Relaxed structures from a DFT study of Al substituting for Ru at the coincidence interface of RuAl(110) with Si-terminated 3C-SiC(111)

They can include metastable forms and reference structures, such as a clean host or a free molecule. Learned potentials proposed many of the starting structures, and made any amorphous part.

A periodic cell (Al78C80Ru78Si80), relaxed in r2SCAN with the first 66 atoms held:
316
Lattice="-8.9482 8.4365 0 -5.9655 -12.6547 0 -0.5415 -0.1772 22.9711" pbc="T T T"
Si -8.289 -10.577 20.204
Si -5.266 -9.76 20.234
Si -10.53 -8.459 20.198
Si -4.512 -6.818 20.2
Si -12.781 -6.377 20.186
Si -9.772 -5.571 20.23
Si -6.78 -4.674 20.187
Si -14.988 -4.277 20.176
Si -3.815 -3.89 20.176
Si -11.979 -3.455 20.225
Si -9.026 -2.583 20.207
Si -6.049 -1.75 20.206
Si -3.044 -0.958 20.249
Si -11.249 -0.465 20.199
Si -8.294 0.38 20.213
Si -5.274 1.254 20.211
Si -10.504 2.497 20.154
Si -7.533 3.328 20.23
Si -9.776 5.386 20.202
Si -7.515 -7.658 20.253
C -7.003 -9.369 20.807
C -9.242 -7.257 20.842
C -3.278 -5.556 20.793
C -11.516 -5.171 20.834
C -8.513 -4.281 20.769
C -5.529 -3.414 20.829
C -2.553 -2.675 20.818
C -10.742 -2.168 20.755
C -12.961 -0.067 20.777
C -10.011 0.809 20.804
C -7.011 1.589 20.839
C -9.258 3.713 20.79
C -6.299 4.602 20.774
C -8.579 6.693 20.828
C -6.235 -6.356 20.936
C -13.73 -3.068 20.883
C -7.768 -1.312 20.882
C -4.812 -0.457 20.858
C -1.851 0.372 20.894
C -4.04 2.533 20.858
Ru -6.372 -0.106 22.499
Ru -6.388 -4.475 22.636
Ru -15.377 -4.432 22.608
Ru -3.488 -0.151 22.619
Ru -9.481 -8.559 22.699
Ru -6.478 -8.618 22.744
Ru -3.326 -4.41 22.695
Ru -9.369 -4.341 22.678
Ru -9.439 -0.077 22.74
Al -11.008 1.851 22.734
Al -10.937 -6.439 22.801
Ru -12.351 -4.352 22.76
Al -4.968 -2.362 22.795
Al -2.024 -2.256 22.817
Al -10.909 -2.214 22.808
Al -7.884 -2.237 22.832
Al -7.847 1.945 22.787
Ru -6.439 4.141 22.818
Al -7.944 6.161 22.79
Al -7.885 -10.7 22.891
Al -7.975 -6.51 22.857
Al -4.991 -6.472 22.894
Al -13.923 -2.303 22.874
Ru -12.575 -0.149 22.872
Al -4.851 2.02 22.853
Ru -9.382 3.953 22.886
Al -7.369 -4.181 1.83
Al -4.388 -4.201 1.837
Ru -5.879 -2.082 1.836
Ru -8.9 2.184 1.821
Ru -8.884 6.325 1.836
Ru -5.903 -10.543 1.911
Al -10.32 -8.408 1.906
Al -7.413 -8.407 1.864
Ru -11.859 -6.3 1.897
Ru -8.897 -6.268 1.89
Ru -5.916 -6.3 1.931
Al -13.359 -4.2 1.9
Al -10.402 -4.167 1.911
Ru -11.872 -2.056 1.889
Ru -8.868 -2.083 1.859
Ru -2.933 -2.061 1.863
Al -10.33 0.023 1.906
Al -7.374 0.031 1.86
Al -4.42 0.022 1.851
Al -1.396 0.004 1.888
Ru -11.865 2.107 1.905
Ru -5.878 2.13 1.855
Ru -2.894 2.1 1.906
Al -4.476 -8.417 1.986
Al -10.453 4.258 1.954
Al -7.35 4.251 1.989
Al -7.369 -10.536 4.033
Ru -8.863 -8.419 3.989
Ru -5.922 -8.418 4.024
Al -10.371 -6.299 4.01
Al -7.397 -6.294 4.014
Al -4.406 -6.306 4.039
Ru -14.844 -4.206 3.997
Ru -11.878 -4.193 3.998
Ru -8.874 -4.181 3.968
Ru -5.887 -4.184 3.961
Ru -2.943 -4.191 4.005
Al -13.358 -2.08 4.035
Al -10.379 -2.073 3.994
Al -7.382 -2.074 3.982
Al -4.395 -2.076 4.003
Al -1.425 -2.089 4.001
Ru -11.861 0.036 4.018
Ru -8.876 0.041 3.977
Ru -5.895 0.026 3.959
Ru -2.908 0.017 3.987
Al -10.369 2.141 4.014
Al -7.411 2.141 3.978
Al -4.404 2.128 4.004
Ru -8.9 4.244 4.002
Ru -5.879 4.24 3.997
Al -7.405 6.342 3.996
Al -10.367 -8.414 6.076
Al -7.379 -8.421 6.113
Al -4.411 -8.403 6.119
Ru -11.885 -6.293 6.103
Ru -8.865 -6.299 6.106
Ru -5.902 -6.303 6.146
Al -13.373 -4.184 6.108
Al -10.369 -4.188 6.054
Al -7.387 -4.183 6.052
Al -4.404 -4.193 6.112
Ru -11.862 -2.066 6.145
Ru -8.896 -2.072 6.09
Ru -5.886 -2.089 6.097
Al -10.373 0.042 6.104
Al -7.391 0.029 6.075
Al -4.398 0.016 6.069
Al -1.416 0.017 6.115
Ru -5.92 2.132 6.083
Ru -2.903 2.112 6.108
Ru -8.892 2.152 6.144
Al -10.383 4.246 6.117
Al -7.4 4.244 6.068
Ru -8.886 6.346 6.146
Ru -5.889 -10.522 6.167
Ru -2.895 -2.088 6.154
Ru -11.86 2.153 6.155
Ru -8.89 -4.193 8.135
Al -7.406 -2.079 8.123
Al -4.437 2.131 8.104
Al -7.396 -10.541 8.244
Ru -8.877 -8.427 8.166
Al -10.356 -6.308 8.152
Ru -14.852 -4.219 8.247
Ru -11.84 -4.186 8.168
Ru -5.933 -4.235 8.191
Al -4.394 -2.126 8.235
Al -10.38 -2.04 8.238
Ru -5.866 0.005 8.153
Ru -2.929 -0.021 8.241
Ru -11.873 0.096 8.248
Ru -8.877 0.059 8.199
Al -7.367 2.139 8.24
Ru -8.863 4.271 8.234
Ru -5.928 4.267 8.155
Ru -5.895 -8.378 8.257
Al -7.416 -6.324 8.276
Al -4.418 -6.289 8.297
Ru -2.901 -4.184 8.275
Al -13.32 -2.063 8.282
Al -1.416 -2.087 8.343
Al -10.357 2.159 8.322
Al -7.396 6.384 8.288
Al -10.404 -8.407 10.104
Al -7.439 -8.501 10.197
Al -7.512 -4.206 10.18
Al -4.515 -4.199 10.159
Al -13.242 -4.114 10.188
Al -10.305 -4.076 10.194
Al -10.387 0.085 10.236
Al -7.282 0.057 10.187
Al -10.253 4.217 10.227
Al -7.349 4.273 10.207
Al -4.422 -8.43 10.286
Ru -5.987 -2.109 10.254
Ru -8.822 -2.043 10.296
Al -4.444 -0.131 10.278
Al -1.487 0.051 10.26
Ru -5.722 2.098 10.327
Ru -3.005 2.102 10.336
Ru -5.879 -10.538 10.366
Ru -11.807 -6.292 10.35
Ru -9.044 -6.295 10.371
Ru -11.805 -2.047 10.455
Ru -8.767 2.088 10.533
Ru -11.963 2.224 10.646
Ru -6.077 -6.291 10.821
Ru -8.817 6.547 10.783
Ru -2.894 -2.298 10.854
Si -10.402 2.404 12.531
Si -8.299 -10.54 12.599
Si -5.364 -9.771 12.586
Si -4.508 -6.829 12.608
Si -12.738 -6.388 12.556
Si -9.751 -5.512 12.577
Si -15.01 -4.199 12.624
Si -3.854 -3.783 12.65
Si -12 -3.298 12.616
Si -9.043 -2.539 12.624
Si -6.073 -1.657 12.575
Si -11.32 -0.586 12.636
Si -5.357 1.325 12.623
Si -7.616 3.245 12.613
Si -10.571 -8.5 12.67
Si -7.592 -7.581 12.652
Si -6.789 -4.63 12.676
Si -3.123 -0.777 12.704
Si -8.337 0.478 12.654
Si -9.812 5.431 12.666
C -3.28 -5.51 13.133
C -6.286 -6.353 13.202
C -11.513 -5.065 13.194
C -2.589 -2.522 13.215
C -8.527 6.715 13.174
C -7.073 -9.278 13.285
C -9.319 -7.211 13.287
C -8.526 -4.242 13.284
C -5.557 -3.371 13.289
C -13.754 -2.991 13.306
C -7.796 -1.251 13.27
C -4.845 -0.389 13.289
C -13.043 -0.077 13.274
C -1.824 0.421 13.288
C -10.08 0.74 13.307
C -4.065 2.507 13.343
C -9.321 3.758 13.298
C -6.35 4.571 13.25
C -10.734 -2.174 13.405
C -7.063 1.648 13.384
Si -3.3 -5.541 15.105
Si -11.52 -5.094 15.122
Si -6.32 4.589 15.15
Si -8.541 6.703 15.133
Si -7.062 -9.299 15.171
Si -9.295 -7.211 15.18
Si -6.288 -6.371 15.153
Si -8.536 -4.248 15.168
Si -5.562 -3.394 15.167
Si -13.763 -2.989 15.175
Si -2.599 -2.55 15.161
Si -10.763 -2.158 15.23
Si -7.798 -1.279 15.167
Si -4.83 -0.42 15.175
Si -13.025 -0.06 15.16
Si -1.83 0.406 15.177
Si -10.046 0.775 15.177
Si -7.054 1.655 15.219
Si -4.063 2.505 15.208
Si -9.304 3.751 15.167
C -5.038 -5.108 15.735
C -11.044 4.183 15.749
C -6.549 -10.996 15.798
C -8.779 -8.888 15.83
C -5.8 -8.055 15.793
C -11.037 -6.788 15.768
C -8.024 -5.951 15.776
C -13.266 -4.696 15.761
C -10.269 -3.862 15.818
C -7.287 -2.984 15.793
C -4.315 -2.128 15.783
C -12.513 -1.74 15.813
C -1.33 -1.309 15.761
C -9.519 -0.891 15.831
C -6.548 -0.036 15.833
C -3.558 0.806 15.822
C -11.781 1.217 15.768
C -8.805 2.062 15.801
C -5.803 2.919 15.82
C -8.053 5.016 15.772
Si -6.546 -10.999 17.685
Si -8.778 -8.887 17.712
Si -5.792 -8.065 17.698
Si -11.03 -6.794 17.672
Si -8.025 -5.959 17.686
Si -5.043 -5.117 17.651
Si -13.26 -4.692 17.665
Si -10.27 -3.856 17.704
Si -7.287 -2.992 17.682
Si -4.311 -2.149 17.684
Si -12.505 -1.738 17.696
Si -1.33 -1.321 17.68
Si -9.52 -0.886 17.697
Si -6.544 -0.034 17.709
Si -3.559 0.804 17.706
Si -11.769 1.21 17.665
Si -8.785 2.057 17.683
Si -5.797 2.923 17.695
Si -11.034 4.169 17.659
Si -8.044 5.005 17.675
C -8.276 -10.593 18.323
C -5.286 -9.768 18.321
C -10.516 -8.471 18.302
C -7.51 -7.632 18.34
C -4.549 -6.797 18.3
C -12.775 -6.379 18.291
C -9.768 -5.552 18.319
C -6.77 -4.696 18.287
C -15.005 -4.265 18.29
C -3.815 -3.847 18.276
C -12.016 -3.443 18.312
C -9.008 -2.583 18.314
C -6.037 -1.731 18.321
C -3.063 -0.898 18.336
C -11.255 -0.471 18.292
C -8.277 0.371 18.324
C -5.285 1.232 18.327
C -10.525 2.475 18.271
C -7.533 3.31 18.312
C -9.779 5.422 18.288

A slab (Al79C80Ru77Si80, net moment 10 μB), relaxed in r2SCAN with the first 66 atoms held:
316
Lattice="-8.9482 8.4365 0 -5.9655 -12.6547 0 0 0 33.66" pbc="T T F"
Si -3.815 -3.89 14.043
Si -0.074 -0.059 14.044
Si -10.504 2.497 14.022
Si -5.266 -9.76 14.102
Si -7.515 -7.658 14.121
Si -4.512 -6.818 14.068
Si -9.772 -5.571 14.098
Si -6.78 -4.674 14.054
Si -11.979 -3.455 14.092
Si -9.026 -2.583 14.074
Si -6.049 -1.75 14.074
Si -3.044 -0.958 14.117
Si -11.249 -0.465 14.066
Si -8.294 0.38 14.081
Si -5.274 1.254 14.079
Si -2.323 2.077 14.072
Si -7.533 3.328 14.097
Si -4.564 4.195 14.066
Si -9.776 5.386 14.07
Si -6.815 6.277 14.053
C -4.012 -8.504 14.644
C -8.513 -4.281 14.636
C -10.742 -2.168 14.622
C -6.299 4.602 14.642
C -7.003 -9.369 14.675
C -9.242 -7.257 14.709
C -3.278 -5.556 14.661
C -11.516 -5.171 14.701
C -5.529 -3.414 14.696
C -2.553 -2.675 14.686
C -7.768 -1.312 14.749
C -4.812 -0.457 14.726
C -10.011 0.809 14.672
C -7.011 1.589 14.706
C -4.04 2.533 14.726
C -9.258 3.713 14.658
C -8.579 6.693 14.696
C -6.235 -6.356 14.803
C -13.73 -3.068 14.751
C -1.851 0.372 14.762
Ru -6.372 -0.106 16.366
Ru -6.388 -4.475 16.504
Ru -9.369 -4.341 16.546
Ru -3.488 -0.151 16.487
Ru -0.463 -0.214 16.475
Ru -9.481 -8.559 16.567
Ru -6.478 -8.618 16.611
Ru -12.351 -4.352 16.628
Ru -3.326 -4.41 16.563
Ru -9.439 -0.077 16.608
Al -11.008 1.851 16.601
Al -7.975 -6.51 16.725
Al -10.937 -6.439 16.668
Al -4.968 -2.362 16.663
Al -13.923 -2.303 16.742
Al -2.024 -2.256 16.685
Al -10.909 -2.214 16.676
Al -7.884 -2.237 16.699
Ru -12.575 -0.149 16.739
Al -7.847 1.945 16.654
Al -4.851 2.02 16.721
Ru -6.439 4.141 16.685
Al -7.944 6.161 16.658
Al -7.885 -10.7 16.758
Al -4.991 -6.472 16.762
Ru -9.382 3.953 16.754
Si -5.338 -9.702 6.504
Si -7.564 -7.612 6.519
Si -4.591 -6.765 6.51
Si -9.779 -5.51 6.52
Si -6.808 -4.667 6.521
Si -3.834 -3.812 6.505
Si -9.023 -2.555 6.514
Si -6.063 -1.706 6.511
Si -3.094 -0.866 6.515
Si -11.295 -0.419 6.507
Si -0.131 -0.042 6.513
Si -8.303 0.4 6.506
Si -5.321 1.242 6.515
Si -2.344 2.081 6.515
Si -10.543 2.509 6.501
Si -7.565 3.345 6.508
Si -4.574 4.193 6.519
Si -9.809 5.456 6.513
Si -6.838 6.286 6.514
Si -12.04 -3.395 6.851
C -7.062 -9.308 7.13
C -4.079 -8.464 7.121
C -9.297 -7.198 7.138
C -6.317 -6.359 7.139
C -3.332 -5.513 7.108
C -11.534 -5.098 7.105
C -8.546 -4.247 7.134
C -5.566 -3.402 7.125
C -13.78 -2.98 7.093
C -2.586 -2.558 7.128
C -10.78 -2.133 7.095
C -7.798 -1.291 7.132
C -4.82 -0.448 7.135
C -1.841 0.392 7.14
C -10.038 0.814 7.122
C -7.056 1.657 7.126
C -4.071 2.502 7.135
C -9.296 3.766 7.12
C -6.311 4.609 7.123
C -8.556 6.716 7.133
Si -7.054 -9.307 9.032
Si -4.072 -8.467 9.028
Si -9.287 -7.205 9.039
Si -6.307 -6.364 9.038
Si -3.326 -5.52 9.012
Si -8.535 -4.254 9.041
Si -5.557 -3.409 9.026
Si -2.583 -2.567 9.027
Si -7.787 -1.298 9.032
Si -4.814 -0.454 9.035
Si -1.84 0.384 9.039
Si -10.035 0.813 9.023
Si -7.051 1.653 9.026
Si -4.067 2.498 9.037
Si -9.293 3.757 9.021
Si -6.312 4.599 9.026
Si -8.555 6.704 9.037
Si -11.528 -5.102 9.066
Si -13.776 -2.983 9.06
Si -10.773 -2.138 9.063
C -6.555 -11.005 9.649
C -11.028 -6.79 9.648
C -5.056 -5.105 9.639
C -13.27 -4.681 9.648
C -2.078 -4.262 9.636
C -12.514 -1.73 9.646
C -9.524 -0.883 9.638
C -11.771 1.224 9.634
C -8.784 2.065 9.641
C -5.801 2.912 9.646
C -8.043 5.013 9.647
C -8.781 -8.895 9.661
C -5.801 -8.06 9.658
C -8.041 -5.947 9.662
C -10.274 -3.838 9.66
C -7.288 -2.992 9.652
C -4.313 -2.146 9.654
C -1.337 -1.307 9.659
C -6.545 -0.036 9.657
C -3.565 0.803 9.664
Si -5.048 -5.112 11.534
Si -2.075 -4.269 11.533
Si -9.524 -0.885 11.546
Si -11.764 1.212 11.535
Si -8.776 2.058 11.541
Si -5.797 2.916 11.546
Si -8.044 5.001 11.55
Si -6.545 -11.003 11.556
Si -8.778 -8.89 11.566
Si -5.79 -8.066 11.565
Si -11.029 -6.794 11.555
Si -8.032 -5.955 11.564
Si -13.264 -4.684 11.553
Si -10.27 -3.843 11.575
Si -7.284 -2.996 11.551
Si -4.31 -2.156 11.552
Si -12.502 -1.734 11.561
Si -1.335 -1.32 11.559
Si -6.543 -0.034 11.559
Si -3.561 0.8 11.565
C -3.81 -3.849 12.146
C -11.251 -0.473 12.144
C -10.515 2.471 12.134
C -5.283 -9.77 12.176
C -7.514 -7.635 12.196
C -4.548 -6.798 12.164
C -9.774 -5.544 12.182
C -6.776 -4.696 12.159
C -12.014 -3.436 12.172
C -9.008 -2.576 12.166
C -6.039 -1.73 12.176
C -3.068 -0.897 12.201
C -0.092 -0.045 12.161
C -8.276 0.367 12.167
C -5.286 1.23 12.178
C -2.311 2.06 12.175
C -7.527 3.307 12.17
C -4.55 4.177 12.154
C -9.775 5.423 12.16
C -6.809 6.278 12.155
Ru -6.448 -10.722 18.743
Al -7.958 -8.583 18.704
Ru -12.399 -6.478 18.738
Ru -3.46 -6.51 18.744
Ru -9.442 -6.444 18.728
Al -13.894 -4.376 18.742
Al -7.913 -4.358 18.678
Al -4.935 -4.38 18.678
Ru -9.407 -2.26 18.696
Ru -6.422 -2.256 18.674
Ru -12.409 -2.233 18.723
Ru -3.476 -2.239 18.697
Al -10.872 -0.156 18.747
Al -4.963 -0.155 18.698
Al -1.943 -0.173 18.727
Al -7.912 -0.147 18.706
Ru -3.437 1.927 18.741
Ru -9.439 1.998 18.667
Ru -6.419 1.952 18.693
Al -4.902 4.068 18.749
Ru -9.421 6.147 18.677
Al -5.022 -8.594 18.827
Ru -6.462 -6.477 18.765
Al -10.941 -4.344 18.76
Al -10.989 4.076 18.793
Al -7.886 4.071 18.831
Ru -9.411 -8.588 20.84
Al -7.942 -6.466 20.844
Ru -9.416 -4.357 20.834
Ru -6.438 -4.357 20.815
Ru -3.488 -4.372 20.845
Al -13.899 -2.259 20.843
Al -10.907 -2.252 20.829
Al -7.924 -2.251 20.82
Al -4.952 -2.252 20.831
Al -1.977 -2.269 20.812
Ru -3.456 -0.162 20.833
Ru -0.471 -0.168 20.833
Ru -9.411 -0.14 20.826
Ru -6.438 -0.15 20.818
Al -10.907 1.961 20.837
Al -7.936 1.962 20.813
Al -4.947 1.951 20.836
Ru -9.431 4.066 20.85
Al -7.923 6.165 20.837
Al -7.93 -10.716 20.857
Ru -6.477 -8.593 20.868
Al -10.92 -6.473 20.85
Al -4.96 -6.487 20.861
Ru -12.411 -4.366 20.85
Ru -12.403 -0.145 20.86
Ru -6.417 4.056 20.857
Ru -9.408 -6.473 22.942
Al -7.93 -4.358 22.943
Ru -9.426 -2.253 22.95
Al -7.928 -0.154 22.935
Al -4.943 -0.157 22.938
Al -10.907 -0.145 22.941
Al -1.967 -0.15 22.942
Ru -6.441 1.946 22.946
Ru -3.468 1.954 22.949
Al -10.918 4.054 22.948
Ru -9.448 6.169 22.93
Ru -6.432 -10.7 22.954
Al -7.943 -8.595 22.97
Al -4.964 -8.584 22.952
Ru -12.406 -6.478 22.964
Ru -6.456 -6.474 22.976
Ru -3.465 -6.478 22.964
Al -13.895 -4.375 22.956
Al -10.918 -4.366 22.952
Al -4.962 -4.372 22.956
Ru -12.405 -2.251 22.95
Ru -6.435 -2.26 22.954
Ru -3.451 -2.269 22.965
Ru -9.413 1.955 22.953
Al -7.921 4.067 22.951
Al -4.947 4.07 22.96
Al -7.935 -10.698 25.029
Al -10.87 -6.474 24.979
Ru -9.435 -4.354 25.043
Ru -6.45 -4.366 25.046
Ru -3.451 -4.372 25.041
Ru -9.422 -0.152 25.033
Ru -6.43 -0.161 25.03
Ru -3.447 -0.163 25.042
Ru -12.417 -0.141 25.034
Ru -0.47 -0.146 25.041
Ru -9.41 4.053 25.042
Al -7.982 6.174 24.973
Ru -9.437 -8.594 25.052
Ru -6.455 -8.581 25.055
Al -7.97 -6.47 25.1
Al -4.969 -6.47 25.083
Ru -12.412 -4.397 25.112
Al -10.922 -2.251 25.067
Al -7.93 -2.259 25.058
Al -4.936 -2.27 25.077
Al -1.932 -2.27 25.091
Al -13.905 -2.25 25.061
Al -7.919 1.948 25.066
Al -4.945 1.946 25.057
Al -10.913 1.957 25.059
Ru -6.437 4.097 25.114
Ru -6.506 -10.634 27.145
Al -7.992 -8.515 27.14
Al -4.979 -8.54 27.139
Ru -3.456 -6.465 27.149
Al -7.98 -4.373 27.134
Al -4.948 -4.37 27.126
Al -13.972 -4.232 27.144
Al -10.875 -4.22 27.144
Al -7.91 -0.157 27.123
Al -4.918 -0.199 27.132
Al -1.912 -0.22 27.129
Al -10.936 -0.15 27.124
Ru -3.396 1.898 27.145
Al -7.974 3.919 27.143
Al -10.869 4.073 27.127
Al -12.409 -6.478 27.249
Ru -9.642 -6.461 27.188
Ru -6.487 -6.449 27.173
Ru -6.44 -2.275 27.151
Ru -3.414 -2.287 27.166
Ru -12.437 -2.201 27.157
Ru -9.401 -2.208 27.159
Ru -9.445 1.905 27.156
Ru -6.411 1.895 27.156
Al -4.881 3.931 27.151
Ru -9.21 6.162 27.183
